Relaxed structures: BeCuGaSe3

In BeCuGaSe3, every Se atom was replaced by S or Te. Each began in the structure of BeCuGaSe3, and the atoms and the lattice relaxed within its symmetry.

BeCuGaSe3 (Cc), relaxed in r2SCAN (VASP):
{"group": "Cc", "cell": {"a": 6.671, "b": 11.55, "c": 6.672, "beta": 109.41}, "sites": [["Be", "4a", 0.4062, 0.2509, 0.9991], ["Cu", "4a", 0.4014, 0.4144, 0.4991], ["Ga", "4a", 0.4205, 0.0881, 0.5061], ["Se", "4a", 0.269, 0.2497, 0.6375], ["Se", "4a", 0.2848, 0.0903, 0.1168], ["Se", "4a", 0.2969, 0.4078, 0.1206]]}

BeCuGaS3 (Cc), relaxed in PBEsol (VASP):
{"group": "Cc", "cell": {"a": 6.281, "b": 10.85, "c": 6.284, "beta": 109.56}, "sites": [["Be", "4a", 0.413, 0.2512, 0.001], ["Cu", "4a", 0.4168, 0.4142, 0.4999], ["Ga", "4a", 0.3994, 0.0887, 0.4945], ["S", "4a", 0.0221, 0.0928, 0.3797], ["S", "4a", 0.034, 0.4089, 0.3844], ["S", "4a", 0.0518, 0.2501, 0.8613]]}

BeCuGaTe3 (Cc), relaxed in PBEsol (VASP):
{"group": "Cc", "cell": {"a": 7.178, "b": 12.409, "c": 7.187, "beta": 109.47}, "sites": [["Be", "4a", 0.4119, 0.251, 0.0007], ["Cu", "4a", 0.4181, 0.4147, 0.5026], ["Ga", "4a", 0.3997, 0.0869, 0.4937], ["Te", "4a", 0.0174, 0.0884, 0.3746], ["Te", "4a", 0.0421, 0.4083, 0.3854], ["Te", "4a", 0.0479, 0.2463, 0.8639]]}

BeCuGaS3 (Cc), held on the lattice of BeCuGaSe3, relaxed in r2SCAN (VASP):
{"group": "Cc", "cell": {"a": 6.671, "b": 11.55, "c": 6.672, "beta": 109.41}, "sites": [["Be", "4a", 0.4033, 0.2519, 0.0007], ["Cu", "4a", 0.4033, 0.4167, 0.4953], ["Ga", "4a", 0.421, 0.0893, 0.5074], ["S", "4a", 0.2699, 0.2463, 0.637], ["S", "4a", 0.289, 0.4053, 0.1165], ["S", "4a", 0.2922, 0.0881, 0.1222]]}

BeCuGaS3 (Cc), held on the lattice of BeCuGaSe3, relaxed in PBEsol (VASP):
{"group": "Cc", "cell": {"a": 6.636, "b": 11.477, "c": 6.643, "beta": 109.49}, "sites": [["Be", "4a", 0.4151, 0.2521, 0.9988], ["Cu", "4a", 0.4158, 0.4159, 0.5044], ["Ga", "4a", 0.3984, 0.0893, 0.4931], ["S", "4a", 0.0273, 0.0929, 0.3815], ["S", "4a", 0.0312, 0.4107, 0.3803], ["S", "4a", 0.0493, 0.2516, 0.8628]]}
